Relaxed structures: Fm-3m Cu(100) on Fm-3m MgS(100)

2 cells of Cu(100) on 1 of MgS(100), with [010] along [011]; the film is strained by +2.6% and +2.6% in the plane and −3.9% along its normal. The learned potential PET-MAD placed the film on the substrate, for up to three pairs of terminations. DFT then relaxed up to 6 Å on each side of the interface, with the rest of the substrate held and the rest of the film rigid, and the same atoms of each slab alone.

The interface (Cu14Mg7S7), relaxed in r2SCAN+rVV10:
28
Lattice="3.6629 0 0 0 3.6629 0 0 0 43.2" pbc="T T F"
S 1.83 1.828 7.595
Mg 3.66 3.662 7.779
Mg 1.831 1.831 10.207
S 3.662 3.66 10.286
Mg 0 0 12.85
S 1.831 1.831 12.85
S 0 0 15.441
Mg 1.831 1.831 15.441
Mg 0 0 18.031
S 1.831 1.831 18.031
S 0.001 0.001 20.618
Mg 1.832 1.832 20.648
Mg 3.663 3.662 23.176
S 1.833 1.832 23.275
Cu 2.75 0.937 25.533
Cu 0.94 2.747 25.532
Cu 0.912 0.908 27.202
Cu 2.779 2.775 27.201
Cu 2.747 0.94 28.902
Cu 0.943 2.744 28.902
Cu 0.929 0.926 30.581
Cu 2.761 2.757 30.581
Cu 2.76 0.926 32.263
Cu 0.928 2.757 32.263
Cu 0.926 0.925 33.98
Cu 2.758 2.756 33.98
Cu 2.757 0.924 35.63
Cu 0.926 2.756 35.63

The strained slab of Fm-3m Cu(100) alone (Cu14), relaxed in r2SCAN+rVV10:
14
Lattice="3.6629 0 0 0 3.6629 0 0 0 24" pbc="T T F"
Cu 2.765 0.928 6.95
Cu 0.932 2.76 6.95
Cu 0.934 0.928 8.605
Cu 2.764 2.761 8.604
Cu 2.766 0.929 10.319
Cu 0.934 2.76 10.318
Cu 0.935 0.928 12.001
Cu 2.767 2.76 12.001
Cu 2.766 0.929 13.683
Cu 0.934 2.76 13.683
Cu 0.932 0.927 15.399
Cu 2.764 2.759 15.399
Cu 2.763 0.927 17.05
Cu 0.932 2.758 17.05
